Relaxed crystal structures

VCrAlC (P-3m1), relaxed in r2SCAN:
{"group": "P-3m1", "cell": {"a": 2.871, "c": 13.024}, "sites": [["V", "2d", "1/3", "2/3", 0.0875], ["Cr", "2d", "1/3", "2/3", 0.4163], ["Al", "2d", "1/3", "2/3", 0.7461], ["C", "1a", 0, 0, 0], ["C", "1b", 0, 0, 0.5]]}

TiV2C (Cmcm), relaxed in r2SCAN:
{"group": "Cmcm", "cell": {"a": 3.074, "b": 8.734, "c": 6.859}, "sites": [["Ti", "4c", 0, 0.0521, 0.25], ["V", "8f", 0, 0.3479, 0.0564], ["C", "4c", 0, 0.7634, 0.25]]}
